Relaxed crystal structures

BaSrO2 (R-3m), relaxed in HSE06:
{"group": "R-3m", "cell": {"a": 3.772, "c": 18.581}, "sites": [["Ba", "3a", 0, 0, 0], ["Sr", "3b", 0, 0, 0.5], ["O", "6c", 0, 0, 0.2451]]}

Sr2GaSbO6 (I4/m), relaxed in HSEsol:
{"group": "I4/m", "cell": {"a": 5.481, "c": 7.887}, "sites": [["Sr", "4d", 0, 0.5, 0.25], ["Ga", "2a", 0, 0, 0], ["Sb", "2b", 0, 0, 0.5], ["O", "4e", 0, 0, 0.2514], ["O", "8h", 0.214, 0.2862, 0]]}
